Relaxed point defects in PtSeO3 (C2/m)

Each is one defect in a periodic cell, named by the atoms that it adds and removes. Nearby atoms may have rearranged, and its site needn't be the most stable one. Unless it was free, the lattice is the bulk crystal's, which may come from another functional.

Se in place of one O atom (O47Pt16Se17, charge -3, atomic moments summing to 0.8 μB), loosely relaxed in r2SCAN+rVV10:
80
Lattice="-9.7138 0 3.9235 -1.3448 8.5459 7.3407 1.3448 8.5459 -7.3407" pbc="T T T"
Se -2.329 8.478 -4.161
O -0.521 8.51 -3.993
Se -5.548 8.877 -3.429
Pt 0.593 10.108 -3.437
O -2.359 9.941 -3.245
O -2.665 7.356 -2.882
Se -7.488 8.427 -1.948
O -1.383 3.001 -0.776
O -1.457 14.011 -0.83
O -1.268 5.55 -0.697
O -5.23 7.419 -0.593
O -1.158 8.566 -0.584
O -1.389 11.442 -0.622
Se -2.981 8.592 -0.462
O -5.666 4.329 -0.328
O -5.779 12.722 -0.317
Se -7.448 4.403 -0.235
Se -7.555 12.748 -0.222
Pt 0.013 6.964 -0.069
O -5.975 9.832 -0.064
Pt -4.601 14.356 -0.054
Pt -0.016 10.112 -0.005
Pt -4.319 5.849 0.097
Pt -0.211 15.444 0.115
Pt -0.12 1.616 0.24
Pt -4.525 2.697 0.189
Pt -4.571 11.172 0.279
Se -1.5 4.222 0.404
Se -1.614 12.832 0.389
O -3.285 15.772 0.42
Pt -9.072 7.008 0.533
O -2.952 7.2 0.577
O -3.382 12.824 0.572
O -3.275 4.21 0.714
O -3.244 1.277 0.758
O -7.685 3.001 0.751
Se -6.048 8.309 0.766
O -3.23 9.759 0.808
O -7.729 14.119 0.823
O -7.622 5.615 0.982
O -7.787 11.554 0.991
O -8.145 8.601 1.318
O -5.658 1.151 2.496
O -1.914 11.548 2.968
O -1.871 3.072 3.062
O -2.025 5.633 3.075
O -1.91 14.132 3.094
Se -3.625 8.452 3.176
O -1.841 8.547 3.154
O -6.544 9.851 3.166
O -6.345 4.314 3.262
O -6.645 15.781 3.26
Se -8.117 4.174 3.402
O -6.536 7.252 3.391
Se -8.221 12.804 3.436
O -6.449 12.856 3.367
Pt -4.984 2.73 3.453
Pt -5.216 11.261 3.689
Pt -5.275 14.481 3.843
Pt -5.186 5.87 3.902
O -3.852 9.864 4.128
O -3.987 12.825 4.131
Se -2.217 12.802 4.134
Se -2.2 4.32 4.195
O -3.989 4.297 4.342
Se -6.762 8.635 4.382
O -8.434 5.506 4.452
O -3.877 7.304 4.465
O -8.546 8.554 4.462
O -8.295 2.931 4.593
O -8.417 11.506 4.562
O -8.528 14.071 4.55
O -7.244 7.22 6.658
Se -4.377 8.655 6.841
O -2.616 8.584 6.938
O -7.144 9.792 6.968
Pt -10.341 10.142 7.512
Pt -10.377 6.983 7.58
Se -7.386 8.401 7.98
O -9.179 8.546 8.071

Se in place of one Pt atom (O48Pt15Se17, charge +2), loosely relaxed in r2SCAN+rVV10:
80
Lattice="-9.7138 0 3.9235 -1.3448 8.5459 7.3407 1.3448 8.5459 -7.3407" pbc="T T T"
O -0.512 8.507 -4.204
O -0.654 5.534 -4.062
Se -2.316 8.54 -4.139
Pt 0.669 10.146 -3.871
Pt 0.64 6.955 -3.524
Se -0.893 12.751 -3.075
O -2.551 7.249 -3.029
O -7.179 8.515 -3.004
Se -5.406 8.49 -3.022
O -2.481 9.829 -2.993
O -1.347 5.529 -0.758
O -1.338 14.126 -0.652
O -1.214 8.57 -0.525
O -1.342 11.543 -0.483
O -5.939 7.237 -0.424
Se -3.002 8.554 -0.449
O -5.833 9.823 -0.445
O -5.723 12.866 -0.37
O -5.75 4.315 -0.34
Se -7.516 4.365 -0.283
Pt -0.03 6.961 -0.216
Pt -0.035 15.548 -0.08
O -1.166 3.018 0.01
Pt -0.029 10.135 0.04
Pt -4.524 2.707 0.109
Pt -4.565 5.886 0.121
Pt -4.539 11.256 0.113
Pt -4.533 14.424 0.134
O -3.205 1.297 0.619
O -3.359 4.336 0.622
O -3.355 12.843 0.62
Se -1.572 12.898 0.553
Se -1.618 4.6 0.67
O -3.195 7.248 0.671
Se -6.094 8.548 0.683
O -7.898 8.602 0.72
O -3.241 9.84 0.67
O -7.767 11.559 0.65
O -3.224 15.801 0.729
O -7.816 5.506 1.043
O -7.744 14.134 0.967
O -1.999 3.035 2.969
O -2.017 11.514 2.975
O -6.544 1.289 3.238
Se -8.105 4.168 3.159
O -6.499 7.229 3.207
O -1.881 8.52 3.165
Se -3.668 8.551 3.229
O -6.56 9.829 3.199
O -6.471 15.787 3.166
O -6.387 4.204 3.31
O -2.028 5.59 3.291
O -6.408 12.79 3.312
Se -8.19 12.777 3.387
Pt -0.7 10.12 3.571
Pt -5.177 2.64 3.788
Pt -5.203 5.821 3.789
Pt -5.232 11.208 3.794
Pt -5.2 14.367 3.775
O -8.441 5.5 4.116
Se -2.264 12.675 4.233
O -4.01 4.221 4.298
O -3.925 7.241 4.33
O -8.559 8.504 4.309
Se -6.775 8.531 4.314
O -4.041 12.76 4.316
O -3.891 9.83 4.363
O -8.427 14.135 4.408
O -8.448 11.54 4.579
Se -9.786 1.733 4.81
O -8.466 2.773 4.856
O -2.581 8.533 6.805
O -7.218 7.252 6.889
Se -4.315 8.495 6.875
O -7.162 9.852 6.856
Se -8.832 4.443 7.051
Pt -10.4 6.987 7.701
Se -7.417 8.568 7.986
O -9.089 11.512 8.024
O -9.205 8.587 8.06

Pt in place of one O atom (O47Pt17Se16, charge -1, atomic moments summing to 0.9 μB), loosely relaxed in r2SCAN+rVV10:
80
Lattice="-9.7138 0 3.9235 -1.3448 8.5459 7.3407 1.3448 8.5459 -7.3407" pbc="T T T"
Se -2.38 8.543 -4.056
O -0.602 8.56 -4.14
O -7.168 8.506 -3.75
Pt 0.589 7.012 -3.568
Pt 0.554 10.108 -3.488
Se -5.499 8.579 -3.054
O -2.546 7.26 -2.923
O -2.544 9.857 -2.943
Pt -6.786 10.181 -1.36
O -1.17 11.494 -0.709
O -5.665 7.319 -0.596
O -0.995 8.509 -0.589
O -1.442 2.978 -0.542
O -1.279 5.569 -0.476
O -1.391 14.059 -0.497
Pt -0.076 1.531 -0.252
O -5.696 4.332 -0.327
Se -7.48 4.358 -0.271
Se -2.876 8.663 -0.301
Pt -0.043 15.484 -0.175
Se -7.463 12.735 -0.118
Pt -4.586 10.478 0.022
Pt -4.518 2.708 0.12
O -5.756 12.728 0.072
Pt -4.489 5.924 0.153
Pt -4.512 14.283 0.213
Se -6.131 8.767 0.333
O -3.351 12.614 0.358
Se -1.63 12.669 0.502
O -3.239 1.246 0.647
Se -1.557 4.257 0.611
O -3.34 4.296 0.691
O -3.178 15.754 0.664
O -7.725 3.056 0.848
O -7.691 5.664 0.841
O -3.21 7.326 0.779
O -2.713 9.891 0.897
O -7.821 14.117 0.885
O -8.189 8.543 1.143
O -7.86 11.515 1.092
O -2.018 5.612 3.079
O -6.477 7.263 3.144
O -1.974 14.089 3.069
O -6.385 15.836 3.129
O -6.403 1.313 3.188
O -1.991 3.033 3.158
Se -3.634 8.624 3.202
O -1.85 8.601 3.209
O -6.489 9.853 3.249
O -2.03 11.524 3.182
O -6.367 4.3 3.306
O -6.385 12.847 3.32
Se -8.132 4.404 3.355
Se -8.176 12.853 3.406
Pt -0.69 6.993 3.67
Pt -5.172 2.725 3.836
Pt -5.167 5.884 3.752
Pt -5.2 11.264 3.838
Pt -5.189 14.417 3.811
Pt -9.597 10.103 3.884
Pt -9.634 6.955 3.995
Se -2.214 4.352 4.245
Se -2.234 12.855 4.245
O -8.474 2.936 4.259
O -4.002 4.322 4.347
O -3.862 7.292 4.285
Se -6.672 8.516 4.318
O -3.9 9.852 4.396
O -4.013 12.837 4.365
O -8.443 8.526 4.486
O -8.376 11.576 4.542
O -8.403 14.191 4.481
O -8.352 5.505 4.641
O -2.614 8.502 6.639
Se -4.406 8.481 6.87
O -7.153 9.837 6.859
O -7.147 7.209 7.021
Pt -10.377 10.168 7.63
O -9.173 8.571 8.022
Se -7.394 8.571 8.037

Pt in place of one Se atom (O48Pt17Se15, charge -3, atomic moments summing to 0.8 μB), loosely relaxed in r2SCAN+rVV10:
80
Lattice="-9.7138 0 3.9235 -1.3448 8.5459 7.3407 1.3448 8.5459 -7.3407" pbc="T T T"
O -0.538 8.496 -4.315
Se -2.372 8.427 -4.109
O -4.773 7.365 -3.751
Pt 0.618 10.102 -3.77
Pt 0.639 6.956 -3.715
O -2.35 9.874 -3.194
O -2.326 7.236 -2.837
O -7.353 8.533 -2.817
Pt -5.287 8.595 -2.245
Se -3.152 8.755 -0.907
O -1.162 5.567 -0.725
O -5.843 7.361 -0.692
O -5.998 9.832 -0.723
O -1.341 2.995 -0.619
O -0.96 8.522 -0.65
O -1.426 11.37 -0.642
O -1.249 13.974 -0.618
O -5.794 12.904 -0.535
Se -7.532 4.303 -0.272
O -5.765 4.266 -0.347
Pt -4.557 5.929 -0.181
Pt -4.719 11.222 -0.09
Pt -0.047 1.539 0.045
O -3.164 7.28 0.015
Pt -0.038 15.525 0.039
Pt -4.564 14.404 0.078
Pt -4.543 2.728 0.188
Se -1.553 4.335 0.417
O -3.341 4.369 0.411
O -3.421 12.753 0.448
O -3.754 9.643 0.547
Se -1.629 12.692 0.452
O -7.749 11.514 0.729
O -3.194 15.75 0.651
O -3.257 1.289 0.767
O -7.708 5.603 0.841
O -7.944 8.539 0.763
Se -6.177 8.606 0.79
O -7.777 3.009 0.856
O -7.706 14.097 0.854
O -1.971 3.041 2.97
O -1.949 5.61 3.072
O -1.825 8.517 3.15
O -1.974 11.457 3.058
O -1.997 14.042 3.059
Se -3.61 8.439 3.19
O -6.561 9.876 3.291
O -6.456 7.292 3.388
O -6.353 1.268 3.492
Se -8.137 4.217 3.482
O -6.354 4.252 3.462
Se -8.12 12.884 3.479
O -6.332 12.867 3.517
Pt -5.108 2.673 3.828
Pt -5.176 11.226 3.818
Pt -5.161 5.848 3.908
Pt -9.619 6.995 3.886
Pt -9.691 10.093 3.892
Pt -5.038 14.406 4.037
Se -2.161 4.273 4.158
O -3.886 9.768 4.242
Se -2.153 12.752 4.197
O -3.918 4.309 4.312
O -3.816 7.237 4.413
O -3.909 12.69 4.39
O -8.481 8.572 4.533
Se -6.72 8.615 4.466
O -8.347 14.21 4.546
O -8.443 2.935 4.594
O -8.372 5.515 4.567
O -8.482 11.623 4.587
O -2.603 8.542 6.834
Se -4.365 8.568 6.948
Se -8.914 4.308 6.995
O -7.19 7.332 7.023
O -7.243 9.861 7.168
Pt -10.348 6.97 7.638
Pt -10.378 10.102 7.633
O -9.21 8.539 8.27
Se -7.429 8.538 8.264
